Relaxed structures: Ia-3 In2O3(110) on F-43m BN(110)

1 cell of In2O3(110) on 8 of BN(110), with [1-11] along [1-1-2]; the film is strained by +0.6% and +0.6% in the plane and −0.5% along its normal. The learned potential PET-MAD placed the film on the substrate, for up to three pairs of terminations. DFT then relaxed up to 6 Å on each side of the interface, with the rest of the substrate held and the rest of the film rigid, and the same atoms of each slab alone.

The strained slab of Ia-3 In2O3(110) alone (48 In and 72 O atoms), relaxed in r2SCAN+rVV10:
120
Lattice="5.1061 7.2211 0 -5.1061 7.2211 0 0 0 33.6" pbc="T T F"
O 0.016 7.74 6.782
O 0.012 11.118 6.841
O -0.656 4.113 7.012
O 3.052 7.454 7.004
In 3.733 5.468 7.082
In -1.281 2.171 7.202
In -1.297 9.392 7.199
O 2.422 3.869 7.307
O -2.66 7.738 7.328
In -1.253 6.119 7.372
In 1.281 7.818 8.505
O 0.188 1.921 8.685
O 2.439 9.679 8.75
In 0.906 3.981 8.763
In 0.924 11.211 8.839
O -0.269 13.116 8.781
O -2.636 5.454 8.984
O 0.199 6.016 9.001
In -3.786 7.36 9.081
O -0.257 9.341 9.078
O 2.468 4.094 10.281
O 2.403 7.425 10.332
In -1.27 1.919 10.416
In -1.271 5.77 10.636
O -2.231 7.745 10.584
O -0.306 3.809 10.674
In 3.831 5.797 10.669
In -1.292 9.657 10.884
O 0.136 11.383 10.909
O 0.075 0.297 10.957
In 1.273 4.226 12.172
O -2.717 5.52 12.246
O 2.838 9.46 12.247
O 0.061 6.11 12.312
In -3.488 7.588 12.408
In 1.608 7.589 12.409
O 0.067 9.072 12.506
O 2.84 5.726 12.569
O -2.72 9.657 12.571
In 1.27 10.957 12.647
O 0.063 0.475 13.872
O 0.144 3.817 13.935
In -1.291 5.539 13.957
O -0.309 11.362 14.132
In -1.282 2.175 14.195
In -1.283 9.397 14.195
O -2.256 7.431 14.258
In 3.832 6.033 14.431
O -2.628 3.873 14.519
O 2.398 7.755 14.456
In -3.836 7.836 15.743
O -0.302 5.845 15.819
O 0.154 9.137 15.818
O -2.634 9.719 15.884
In 0.932 3.983 15.981
In 0.923 11.206 15.982
O -0.299 2.111 16.143
O 2.478 5.461 16.076
O 0.15 13.274 16.145
In 1.266 7.347 16.217
O -2.628 4.085 17.446
O -2.707 7.423 17.506
In -1.278 9.153 17.528
O 2.843 7.753 17.703
In -1.283 5.786 17.767
In 3.822 5.786 17.767
O -0.304 11.041 17.83
In -1.287 2.42 18.005
O 0.141 4.149 18.027
O 0.062 7.486 18.088
In 1.273 11.447 19.317
O 2.389 5.52 19.39
O -2.268 9.46 19.391
O 0.061 13.332 19.457
O 0.067 1.851 19.65
In -3.498 7.589 19.553
In 1.618 7.588 19.552
O -2.266 5.726 19.714
O 2.387 9.657 19.716
In 1.27 3.736 19.791
O 0.063 7.696 21.016
In 3.815 5.539 21.101
O 0.144 11.038 21.079
In -1.283 2.176 21.339
O -0.309 4.141 21.276
In -1.282 9.397 21.339
O 2.85 7.431 21.402
In -1.274 6.033 21.576
O -2.708 7.755 21.6
O 2.478 3.873 21.663
In 1.256 7.85 22.858
O 0.166 1.903 22.966
O 2.484 9.744 23.019
O -0.287 13.086 22.95
In 0.925 3.983 23.117
In 0.936 11.209 23.078
O -2.62 5.467 23.262
O 0.157 6.043 23.282
In -3.828 7.332 23.337
O -0.3 9.341 23.288
O 2.465 7.433 24.529
O 2.521 4.048 24.564
In -1.248 1.924 24.672
O -2.188 7.735 24.813
In 3.833 5.792 24.92
O -0.316 3.813 24.966
In -1.254 5.771 24.976
O 0.145 11.399 25.096
In -1.271 9.639 25.212
O 0.071 0.261 25.257
In 1.346 4.311 26.384
O 0.14 6.046 26.528
In 1.605 7.566 26.512
O -2.847 5.582 26.641
In -3.419 7.601 26.552
O 2.905 9.351 26.57
In 1.483 10.855 26.592
O 0.182 9.17 26.707
O 2.849 5.813 26.82
O -2.996 9.599 26.812

The interface (88 B, 48 In, 88 N and 72 O atoms), relaxed in r2SCAN+rVV10:
296
Lattice="5.1061 7.2211 0 -5.1061 7.2211 0 0 0 48" pbc="T T F"
N -1.277 2.765 6.865
N 1.276 2.765 6.865
N -3.83 6.375 6.865
N -1.277 6.375 6.865
N 1.276 6.375 6.865
N 3.829 6.375 6.865
N -1.277 9.986 6.865
N 1.276 9.986 6.865
B 0 3.421 7.085
B -2.554 7.031 7.085
B -0.001 7.031 7.085
B 2.553 7.031 7.085
B -2.554 10.642 7.085
B -0.001 10.642 7.085
B 2.553 10.642 7.085
B -0.001 14.253 7.085
N 0 0.923 8.106
N -2.553 4.534 8.106
N 0 4.534 8.106
N 2.553 4.534 8.106
B -1.277 5.412 8.088
B 1.276 5.412 8.088
N -2.553 8.144 8.106
N 0 8.144 8.106
N 2.553 8.144 8.106
B -3.83 9.022 8.088
B -1.277 9.022 8.088
B 1.276 9.022 8.088
B 3.829 9.022 8.088
N 0 11.755 8.106
B -1.277 12.633 8.088
B 1.276 12.633 8.088
N -1.277 2.706 9.413
N 1.276 2.706 9.413
B 0 3.607 9.429
N -3.83 6.317 9.413
N -1.277 6.317 9.413
N 1.276 6.317 9.413
N 3.829 6.317 9.413
B -2.553 7.217 9.429
B 0 7.217 9.429
B 2.553 7.217 9.429
N -1.277 9.928 9.413
N 1.276 9.928 9.413
B -2.553 10.828 9.429
B 0 10.828 9.429
B 2.553 10.828 9.429
B 0 14.439 9.429
N 0 0.903 10.682
B -1.277 1.805 10.682
B 1.277 1.805 10.682
N -2.553 4.513 10.682
N 0 4.513 10.682
N 2.553 4.513 10.682
B -3.83 5.416 10.682
B -1.277 5.416 10.682
B 1.276 5.416 10.682
B 3.83 5.416 10.682
N -2.553 8.124 10.682
N 0 8.124 10.682
N 2.553 8.124 10.682
B -1.276 9.026 10.682
B 1.276 9.026 10.682
N 0 11.734 10.682
B 0 0 11.958
N -1.276 2.708 11.958
N 1.276 2.708 11.958
B -2.553 3.611 11.958
B 0 3.611 11.958
B 2.553 3.611 11.958
N -3.83 6.319 11.958
N -1.276 6.319 11.958
N 1.276 6.319 11.958
N 3.83 6.319 11.958
B -2.553 7.221 11.958
B 0 7.221 11.958
B 2.553 7.221 11.958
N -1.276 9.929 11.958
N 1.276 9.929 11.958
B 0 10.832 11.958
N 0 0.903 13.235
B -1.277 1.805 13.235
B 1.277 1.805 13.235
N -2.553 4.513 13.235
N 0 4.513 13.235
N 2.553 4.513 13.235
B -3.83 5.416 13.235
B -1.277 5.416 13.235
B 1.276 5.416 13.235
B 3.83 5.416 13.235
N -2.553 8.124 13.235
N 0 8.124 13.235
N 2.553 8.124 13.235
B -1.276 9.026 13.235
B 1.276 9.026 13.235
N 0 11.734 13.235
B 0 0 14.511
N -1.276 2.708 14.511
N 1.276 2.708 14.511
B -2.553 3.611 14.511
B 0 3.611 14.511
B 2.553 3.611 14.511
N -3.83 6.319 14.511
N -1.276 6.319 14.511
N 1.276 6.319 14.511
N 3.83 6.319 14.511
B -2.553 7.221 14.511
B 0 7.221 14.511
B 2.553 7.221 14.511
N -1.276 9.929 14.511
N 1.276 9.929 14.511
B 0 10.832 14.511
N 0 0.903 15.788
B -1.277 1.805 15.788
B 1.276 1.805 15.788
N -2.553 4.513 15.788
N 0 4.513 15.788
N 2.553 4.513 15.788
B -3.83 5.416 15.788
B -1.277 5.416 15.788
B 1.276 5.416 15.788
B 3.83 5.416 15.788
N -2.553 8.124 15.788
N 0 8.124 15.788
N 2.553 8.124 15.788
B -1.276 9.026 15.788
B 1.276 9.026 15.788
N 0 11.734 15.788
N -1.272 6.31 17.047
B 0.008 7.198 17.022
N 1.274 9.923 17.047
B -0.003 10.826 17.03
B 2.555 10.815 17.027
B 0.003 0.008 17.083
N -1.278 2.696 17.055
N 1.283 2.705 17.06
B 0.01 3.597 17.082
B 2.545 3.614 17.075
N -3.827 6.328 17.058
N 1.276 6.31 17.05
N 3.83 6.325 17.068
B -2.555 7.221 17.076
B 2.55 7.215 17.078
N -1.278 9.925 17.057
N -2.558 4.54 18.332
B -1.258 5.378 18.316
N 0 8.13 18.34
B -1.287 9 18.334
N 0.001 11.771 18.337
N 0.008 0.924 18.394
N 0.007 4.499 18.374
N 2.557 4.54 18.37
B 1.267 5.394 18.373
B 3.814 5.439 18.367
B -3.835 5.454 18.37
N -2.55 8.131 18.39
N 2.538 8.124 18.38
B -3.814 9.045 18.399
B 1.286 8.997 18.351
B 3.826 8.997 18.354
B 0.022 7.014 19.32
B 0.048 10.674 19.308
B 2.529 10.676 19.329
N -1.311 2.751 19.537
N -1.267 6.341 19.517
N -1.222 9.983 19.528
N 1.332 2.719 19.596
N -3.837 6.318 19.607
N 1.224 6.324 19.584
N 3.828 6.369 19.581
B -2.59 7.124 19.633
N 1.275 9.994 19.565
B -2.562 10.816 19.616
B 0.034 14.391 19.641
B 0.061 3.491 19.693
B 2.468 7.149 19.688
O -0.049 3.955 21.144
O 2.738 4.174 21.074
O 2.373 7.691 21.113
O -0.046 0.597 21.239
O -2.417 7.528 21.218
In -1.436 5.545 21.425
In -1.556 9.386 21.49
In 3.582 9.372 21.541
In 3.91 5.9 21.617
O -2.677 4 21.778
In 1.301 4.229 22.76
O -0.002 9.257 22.836
O -0.114 6.012 22.935
In -3.839 7.602 22.953
In 1.335 7.559 23.064
O 0.35 12.836 23.07
O -2.851 9.554 23.199
O 2.659 5.832 23.378
In 1.303 10.92 23.436
O 2.722 9.115 23.493
O -0.09 0.625 24.684
O 0.342 3.91 24.687
O -2.459 7.242 24.696
In -1.236 9.101 24.681
In -0.9 5.776 24.93
In -0.885 13.012 24.891
O -2.419 4.282 25.037
O 0.335 7.641 25.071
O -0.139 10.919 25.066
In -1.204 2.407 25.157
O 2.671 5.654 26.343
In -3.789 7.811 26.428
O -2.354 9.534 26.406
O 2.299 9.21 26.603
In 1.326 3.954 26.666
In 1.325 11.175 26.666
O 0.352 13.141 26.73
O -0.1 5.596 26.927
In 1.334 7.318 26.903
O -0.02 2.256 26.99
In 3.878 5.514 28.214
O -2.344 4.214 28.29
O -2.8 7.505 28.291
O -0.026 10.853 28.355
O -0.02 7.889 28.548
In -1.566 9.367 28.453
In 3.531 9.365 28.453
O 2.309 4.019 28.614
O 2.758 7.297 28.616
In -1.232 6.004 28.688
O -0.02 2.045 29.917
In 1.33 11.419 30
O -0.099 13.148 29.978
O 0.345 5.597 30.175
In -3.781 7.565 30.239
In 1.324 7.564 30.238
O 2.304 9.531 30.301
In 1.321 3.709 30.476
O -2.357 9.202 30.499
O -2.436 5.864 30.56
In -1.225 1.904 31.788
O 2.669 7.24 31.928
O -0.109 7.831 31.862
O 0.34 11.112 31.863
In -0.88 5.763 32.024
In -0.89 12.983 32.025
O 2.675 4.278 32.121
O -0.111 3.693 32.187
O -4.764 7.625 32.185
In -1.228 9.614 32.263
O -2.435 5.654 33.488
In 1.317 7.811 33.572
O 2.752 9.534 33.551
O -2.807 9.21 33.748
In 1.325 3.954 33.81
In 1.326 11.175 33.81
O 0.352 5.92 33.874
In -3.772 7.318 34.047
O -0.02 9.477 34.135
O -0.1 12.817 34.071
O 2.762 4.214 35.434
In -1.228 5.514 35.359
O 2.306 7.505 35.435
O -0.026 3.632 35.5
In -1.575 9.365 35.597
In 3.541 9.367 35.597
O -0.02 0.668 35.692
O -2.797 4.019 35.758
In 3.874 6.004 35.833
O -2.348 7.297 35.761
In 1.333 4.213 37.117
O -0.096 5.939 37.099
O -0.033 9.298 37.051
In 1.316 7.576 37.333
O 0.344 12.812 37.335
In -3.795 7.549 37.368
O -2.832 9.523 37.428
In 1.312 10.921 37.589
O 2.673 5.87 37.73
O 2.744 9.203 37.672
O 0.301 3.898 38.928
In -1.278 9.138 38.928
O -0.16 0.568 39.013
O -2.432 7.233 39.022
In -0.884 5.766 39.167
O 0.309 7.67 39.223
In -0.869 12.978 39.244
O -2.398 4.234 39.255
O -0.152 10.923 39.319
In -1.237 2.375 39.498
In -3.805 7.89 40.643
O 2.734 5.637 40.724
O -2.391 9.504 40.699
In 1.345 3.944 40.806
In 1.321 11.167 40.816
In 1.418 7.24 40.922
O 2.101 9.234 40.987
O 0.688 13.107 40.992
O 0.031 2.294 41.228
O 0.025 5.676 41.168

The strained slab of Ia-3 In2O3(110) alone (48 In and 72 O atoms), relaxed in r2SCAN+rVV10:
120
Lattice="5.1061 7.2211 0 -5.1061 7.2211 0 0 0 33.6" pbc="T T F"
O 2.408 7.627 6.783
O -1.962 11.414 6.787
O -0.04 3.758 6.904
O -2.753 3.948 7.042
In -1.339 5.447 7.012
O -2.113 7.393 6.956
O 0.004 0.642 7.091
In -1.459 2.156 7.086
In -1.543 9.414 7.064
In 3.906 6.123 7.227
O 0.073 9.298 8.345
In 1.42 4.236 8.385
O -0.001 5.997 8.499
In -3.703 7.58 8.627
O 0.462 12.843 8.64
In 1.421 7.608 8.681
O -2.768 9.551 8.791
In 1.397 10.958 8.934
O 2.734 5.864 9.041
O 2.791 9.247 9.073
O -0.007 0.637 10.323
O 0.454 3.937 10.311
O -2.336 7.28 10.34
In -1.127 9.144 10.265
In -0.785 5.8 10.519
In -0.774 13.018 10.484
O -2.332 4.337 10.586
O 0.437 7.678 10.65
O -0.017 10.933 10.639
In -1.105 2.444 10.74
O 2.777 5.689 11.938
In -3.683 7.846 12.023
O -2.248 9.569 12.001
O 2.405 9.245 12.198
In 1.432 3.989 12.261
In 1.431 11.209 12.261
O 0.458 13.175 12.324
O 0.006 5.631 12.522
In 1.44 7.353 12.497
O 0.086 2.291 12.585
In -1.122 12.77 13.809
O -2.238 4.249 13.884
O -2.694 7.54 13.885
In -1.469 2.179 14.048
In -1.46 9.402 14.047
O 0.08 10.888 13.95
O 0.086 7.924 14.142
O 2.415 4.053 14.209
O 2.864 7.332 14.211
In -1.126 6.039 14.283
O 0.086 2.079 15.512
In 1.436 11.454 15.594
O 0.007 13.183 15.572
O 0.451 5.632 15.77
In -3.675 7.599 15.833
In 1.43 7.599 15.833
O 2.41 9.566 15.896
In 1.427 3.744 16.071
O -2.251 9.237 16.093
O -2.33 5.899 16.154
In -1.119 1.938 17.383
O 2.775 7.275 17.523
O -0.003 7.865 17.456
O 0.446 11.147 17.457
In -0.774 5.797 17.618
In -0.784 13.018 17.619
O 2.781 4.313 17.716
O -0.005 3.728 17.782
O -4.658 7.66 17.78
In -1.122 9.649 17.857
O -2.329 5.689 19.082
O 2.858 9.569 19.145
In 1.423 7.846 19.167
O -2.701 9.245 19.342
In 1.431 3.988 19.405
In 1.432 11.21 19.405
O 0.458 5.954 19.468
In -3.666 7.353 19.642
O 0.086 9.512 19.729
O 0.006 12.852 19.666
O 2.868 4.249 21.029
In -1.122 5.549 20.953
O 2.412 7.54 21.03
O 0.08 3.666 21.094
In -1.46 2.181 21.192
In -1.469 9.4 21.192
O 0.086 0.703 21.287
O -2.691 4.053 21.353
In 3.98 6.039 21.427
O -2.242 7.332 21.355
O 0.073 9.332 22.646
In 1.439 4.248 22.712
O 0.01 5.973 22.694
In 1.422 7.611 22.928
O 0.45 12.847 22.93
In -3.689 7.584 22.962
O -2.726 9.558 23.022
In 1.418 10.956 23.184
O 2.779 5.905 23.325
O 2.85 9.238 23.267
O 0.407 3.933 24.523
In -1.172 9.172 24.522
O -0.054 0.602 24.607
O -2.326 7.268 24.617
O -2.292 4.269 24.85
In -0.778 5.8 24.762
O 0.415 7.705 24.817
In -0.763 13.012 24.839
O -0.046 10.958 24.914
In -1.131 2.41 25.093
In -3.699 7.924 26.238
O 2.84 5.671 26.318
O -2.285 9.538 26.294
In 1.45 3.979 26.401
In 1.427 11.202 26.41
In 1.524 7.274 26.517
O 2.207 9.269 26.582
O 0.794 13.142 26.586
O 0.137 2.329 26.823
O 0.131 5.71 26.762
